Relaxed point defects in BiCuS (P1)

Each is one defect in a periodic cell, named by the atoms that it adds and removes. Nearby atoms may have rearranged, and its site needn't be the most stable one. Unless it was free, the lattice is the bulk crystal's, which may come from another functional.

One Cu vacancy (Bi16Cu15S16), relaxed in r2SCAN:
47
Lattice="8.1744 -0.5777 -6.3751 5.2093 6.8724 5.992 10.9795 -4.1169 6.1763" pbc="T T T"
S 13.179 -2.265 -2.733
Bi 6.21 0.647 -2.351
Bi 10.261 0.86 -2.434
Cu 12.398 3.6 -1.966
Cu 11.177 -2.095 -1.771
Cu 15.221 -1.961 -1.818
Bi 12.305 0.778 -0.17
Bi 8.28 0.742 -0.138
Bi 4.232 0.413 -0.025
S 12.308 3.382 0.322
S 15.148 -2.167 0.432
S 8.207 3.263 0.379
S 11.088 -2.29 0.481
Cu 10.243 3.726 1.196
Cu 14.331 3.917 1.153
Cu 13.124 -1.805 1.325
Cu 17.152 -1.519 1.269
Cu 6.173 3.505 1.274
Cu 9.057 -1.955 1.384
S 14.338 4.601 3.308
S 17.087 -0.853 3.423
S 21.302 -0.637 3.388
S 10.293 4.378 3.376
S 9.039 -1.31 3.548
S 13.05 -1.17 3.493
S 6.24 4.087 3.467
Bi 14.293 1.892 3.738
Bi 18.341 1.896 3.736
Bi 10.207 1.685 3.783
Bi 6.144 1.4 3.911
Bi 13.097 -3.852 3.964
Cu 12.339 4.613 4.285
Cu 15.093 -0.899 4.382
Cu 8.296 4.356 4.37
Cu 11.065 -1.126 4.515
Bi 20.45 2.076 5.907
Bi 12.274 1.774 6.032
Bi 16.323 1.963 6.013
Bi 8.235 1.529 6.113
Bi 11.069 -3.928 6.244
S 12.247 4.383 6.535
S 8.185 4.139 6.625
S 15.092 -1.115 6.655
S 11.036 -1.312 6.769
Cu 10.214 4.649 7.447
Cu 13.069 -0.716 7.604
Bi 14.243 2.826 9.952
